Relaxed structures: Fm-3m PrH2(110) on Fm-3m CaS(100)

3 cells of PrH2(110) on 4 of CaS(100), with [001] along [001]; the film is strained by +2.6% and −3.3% in the plane and −0.5% along its normal. The learned potential PET-MAD placed the film on the substrate, for up to three pairs of terminations. DFT then relaxed up to 6 Å on each side of the interface, with the rest of the substrate held and the rest of the film rigid, and the same atoms of each slab alone.

The interface (28 Ca, 36 H, 18 Pr and 28 S atoms), relaxed in r2SCAN+rVV10:
110
Lattice="4.0193 4.0193 0 -8.0386 8.0386 0 0 0 43.2" pbc="T T F"
S -2.006 2.008 6.637
S -6.026 6.027 6.637
S -2.006 6.027 6.637
S -6.026 10.046 6.637
Ca -4.016 4.017 6.718
Ca 0.003 4.017 6.718
Ca -8.035 8.036 6.718
Ca -4.016 8.036 6.718
S 0 -0.001 9.511
Ca -2.007 2.009 9.477
S -4.019 4.019 9.511
S 0 4.019 9.511
Ca -6.027 6.028 9.477
Ca -2.007 6.028 9.477
S -4.019 8.038 9.511
Ca -6.027 10.047 9.477
Ca 0 0 12.334
S -2.01 2.01 12.334
S 2.01 2.01 12.334
Ca -4.019 4.019 12.334
Ca 0 4.019 12.334
S -6.029 6.029 12.334
S -2.01 6.029 12.334
Ca -4.019 8.039 12.334
S 0 0 15.176
Ca -2.01 2.01 15.176
Ca 2.01 2.01 15.176
S -4.019 4.019 15.176
S 0 4.019 15.176
Ca -6.029 6.029 15.176
Ca -2.01 6.029 15.176
S -4.019 8.039 15.176
Ca 0 0 18.018
S -2.01 2.01 18.018
S 2.01 2.01 18.018
Ca -4.019 4.019 18.018
Ca 0 4.019 18.018
S -6.029 6.029 18.018
S -2.01 6.029 18.018
Ca -4.019 8.039 18.018
Ca -1.992 2.027 20.849
S 0.019 4.038 20.874
S 3.992 3.998 20.863
Ca -2.045 6.016 20.874
Ca -6.004 6.053 20.902
S -0.021 8.011 20.864
S -3.995 8.062 20.855
Ca -6.042 10.012 20.875
S -1.948 2.07 23.696
Ca 3.885 3.961 23.677
Ca 0.068 4.089 23.654
S -2.115 5.973 23.72
Ca -0.056 7.903 23.677
Ca -3.928 8.128 23.688
S -6.085 9.942 23.721
S -5.94 6.119 23.801
H 3.443 4.431 26.145
H 0.428 7.449 26.148
H -3.976 8.068 26.141
H 1.062 2.626 26.594
Pr -1.234 2.767 26.624
H -1.367 5.063 26.582
Pr -3.654 5.732 26.567
Pr -6.312 8.382 26.565
H -5.904 6.133 26.804
Pr 2.265 3.593 28.381
H -0.106 3.895 28.389
Pr -0.406 6.267 28.379
H -2.719 6.668 28.391
H -0.675 8.649 28.361
Pr -3.021 9.018 28.412
H -5.372 9.318 28.389
H -3.392 11.363 28.36
H 1.902 5.902 28.452
H 1.31 2.644 30.347
H -1.354 5.309 30.347
Pr -1.064 2.936 30.362
H 3.272 4.584 30.362
Pr -3.723 5.616 30.351
H 0.584 7.271 30.361
H -4.052 7.986 30.367
Pr -6.422 8.314 30.351
H -2.075 9.963 30.359
Pr 2.294 3.612 32.276
H -0.1 3.901 32.291
H 2.003 6.004 32.293
Pr -0.386 6.291 32.276
H -2.78 6.58 32.291
H -0.677 8.684 32.293
Pr -3.066 8.971 32.276
H -5.459 9.259 32.291
H -3.356 11.363 32.293
H 1.307 2.634 34.286
Pr -1.058 2.944 34.324
H 3.273 4.599 34.285
H -1.373 5.313 34.286
Pr -3.737 5.623 34.324
H 0.594 7.279 34.285
H -4.052 7.993 34.286
Pr -6.417 8.303 34.324
H -2.086 9.958 34.285
Pr 2.295 3.615 36.102
Pr -0.385 6.295 36.102
Pr -3.064 8.974 36.102
H 1.932 5.932 36.343
H -0.747 8.612 36.343
H -3.427 11.291 36.343
H -0.031 3.969 36.362
H -2.711 6.648 36.362
H -5.39 9.328 36.362

The strained slab of Fm-3m PrH2(110) alone (36 H and 18 Pr atoms), relaxed in r2SCAN+rVV10:
54
Lattice="4.0193 4.0193 0 -8.0386 8.0386 0 0 0 24" pbc="T T F"
H 1.257 2.577 7.107
H 3.306 4.626 7.107
H -1.422 5.257 7.107
H 0.627 7.306 7.107
H -4.102 7.936 7.107
H -2.053 9.985 7.107
Pr -1.067 2.932 7.347
Pr -3.747 5.612 7.347
Pr -6.427 8.291 7.347
Pr 2.282 3.601 9.083
H -0.063 3.936 9.093
H 1.948 5.947 9.092
Pr -0.398 6.281 9.083
H -2.743 6.615 9.093
H -0.732 8.626 9.092
Pr -3.077 8.96 9.083
H -5.422 9.295 9.093
H -3.411 11.306 9.092
H 1.306 2.624 11.068
Pr -1.067 2.93 11.059
H 3.26 4.578 11.068
H -1.374 5.303 11.068
Pr -3.746 5.61 11.059
H 0.58 7.257 11.068
H -4.053 7.983 11.068
Pr -6.426 8.29 11.059
H -2.099 9.937 11.068
Pr 2.284 3.599 12.993
H -0.109 3.888 13.008
H 1.994 5.992 13.01
Pr -0.395 6.279 12.993
H -2.789 6.568 13.008
H -0.686 8.671 13.01
Pr -3.075 8.958 12.993
H -5.468 9.247 13.008
H -3.365 11.351 13.01
H 1.298 2.621 15.003
Pr -1.067 2.931 15.04
H 3.264 4.587 15.001
H -1.382 5.301 15.003
Pr -3.746 5.611 15.04
H 0.585 7.266 15.001
H -4.061 7.98 15.003
Pr -6.426 8.29 15.04
H -2.095 9.946 15.001
Pr 2.286 3.603 16.819
Pr -0.394 6.282 16.819
Pr -3.073 8.962 16.819
H -0.04 3.956 17.079
H 1.923 5.92 17.06
H -2.72 6.636 17.079
H -0.756 8.6 17.06
H -5.399 9.315 17.079
H -3.436 11.279 17.06
